Relaxed structures from a DFT study of the gas-phase oxidative addition CuCl + CH3OH → CuH(CH3O)Cl

They can include metastable forms and fragments. Learned potentials proposed many of the starting structures.

A free molecule (1 C, 1 Cl, 1 Cu, 4 H and 1 O atoms, triplet), relaxed in ωB97X-D3(BJ):
8
pbc="F F F"
Cu 1.205 -0.179 1.013
C -0.882 0.079 -0.871
H -1.686 -0.65 -0.657
H -0.897 0.264 -1.96
H -1.06 1.014 -0.315
O 0.334 -0.532 -0.552
Cl 1.012 -1.043 2.921
H 1.974 1.047 0.42
